Relaxed structures: F-43m BN(110) on F-43m AlSb(110)

3 cells of BN(110) on 1 of AlSb(110), with [1-1-2] along [1-10]; the film is strained by −1.4% and −1.4% in the plane and +0.4% along its normal. The learned potential PET-MAD placed the film on the substrate, for up to three pairs of terminations. DFT then relaxed up to 6 Å on each side of the interface, with the rest of the substrate held and the rest of the film rigid, and the same atoms of each slab alone.

The strained slab of F-43m BN(110) alone (33 B and 33 N atoms), relaxed in r2SCAN+rVV10:
66
Lattice="4.3594 0 0 0 6.1652 0 0 0 25.92" pbc="T T F"
N 0.705 0.103 6.545
N 3.611 2.159 6.545
N 2.158 4.214 6.545
B 0.523 1.516 6.764
B 3.429 3.571 6.764
B 1.976 5.626 6.764
N 2.86 0.086 7.813
B 2.843 1.615 7.785
N 1.407 2.141 7.813
B 1.39 3.67 7.786
N 4.313 4.196 7.813
B 4.296 5.725 7.785
N 0.667 0.077 9.119
B 0.666 1.617 9.132
N 3.574 2.132 9.119
B 3.573 3.672 9.132
N 2.121 4.187 9.119
B 2.119 5.727 9.132
N 2.851 0.08 10.396
B 2.853 1.622 10.396
N 1.398 2.135 10.396
B 1.4 3.677 10.396
N 4.304 4.19 10.396
B 4.306 5.732 10.396
N 0.671 0.08 11.678
B 0.673 1.622 11.678
N 3.578 2.135 11.678
B 3.579 3.677 11.678
N 2.124 4.19 11.678
B 2.126 5.732 11.678
N 2.851 0.08 12.96
B 2.853 1.622 12.96
N 1.398 2.135 12.96
B 1.4 3.677 12.96
N 4.304 4.19 12.96
B 4.306 5.732 12.96
N 0.671 0.08 14.242
B 0.673 1.622 14.241
N 3.578 2.135 14.242
B 3.579 3.677 14.241
N 2.124 4.19 14.242
B 2.126 5.732 14.241
N 2.851 0.08 15.523
B 2.853 1.622 15.523
N 1.398 2.135 15.523
B 1.4 3.677 15.523
N 4.304 4.19 15.523
B 4.306 5.732 15.523
N 0.67 0.078 16.798
B 0.671 1.62 16.78
N 3.576 2.134 16.798
B 3.577 3.675 16.78
N 2.123 4.189 16.798
B 2.124 5.73 16.78
N 2.865 0.089 18.102
B 2.849 1.619 18.121
N 1.411 2.144 18.102
B 1.396 3.674 18.121
N 4.318 4.199 18.102
B 4.303 5.729 18.121
B 0.518 1.512 19.142
B 3.425 3.567 19.142
B 1.972 5.622 19.142
N 0.707 0.103 19.371
N 3.614 2.159 19.371
N 2.16 4.214 19.371
